Relaxed surfaces of WN (P-6m2)

Miller indices refer to the conventional cell with roughly a = 2.9 Å, c = 2.9 Å. A slab's termination, or an adsorbate's site, needn't be the most stable one. Unless it was free, the lattice is the bulk crystal's, which may come from another functional.

A (0001) slab with Cl added as an adsorbate (ClN24W24), relaxed in RPBE with the first 28 atoms held:
49
Lattice="5.7574 4.9861 0 -5.7574 4.9861 0 0 0 23.4913" pbc="T T F"
N -4.318 4.098 6.443
N -1.439 4.098 6.443
N 1.439 4.098 6.443
N 4.318 4.098 6.443
W -1.439 2.523 7.638
W 1.439 2.523 7.638
W -2.879 4.97 7.575
W 0 4.97 7.575
W 2.879 4.97 7.575
W -1.439 7.509 7.638
W 1.439 7.509 7.638
W 0 9.956 7.575
N 0 1.658 9.086
N -4.318 4.175 9.079
N -1.439 4.175 9.079
N 1.439 4.175 9.079
N 4.318 4.175 9.079
N -2.879 6.644 9.086
N 0 6.644 9.086
N 2.879 6.644 9.086
W 0 0.025 10.499
W -1.439 2.518 10.492
W 1.439 2.518 10.492
W -2.879 5.011 10.499
W 0 5.011 10.499
W 2.879 5.011 10.499
W -1.439 7.504 10.492
W 1.439 7.504 10.492
N -0.013 1.659 11.826
N 1.439 4.198 11.801
N -2.866 6.645 11.826
N -4.318 4.158 11.916
N -1.413 4.151 11.934
N 4.292 4.151 11.934
N 0.013 6.7 11.858
N 2.866 6.7 11.858
W 0.052 0.081 13.332
W -2.93 5.067 13.332
W -1.373 2.501 13.424
W 0.022 4.959 13.363
W 2.857 4.959 13.363
W -1.506 7.487 13.424
W 1.439 7.455 13.378
N -0.033 6.63 14.491
N 2.911 6.63 14.491
N 0.099 1.577 14.604
N -2.977 6.563 14.604
W 1.439 2.959 14.875
Cl 1.439 3.727 16.986
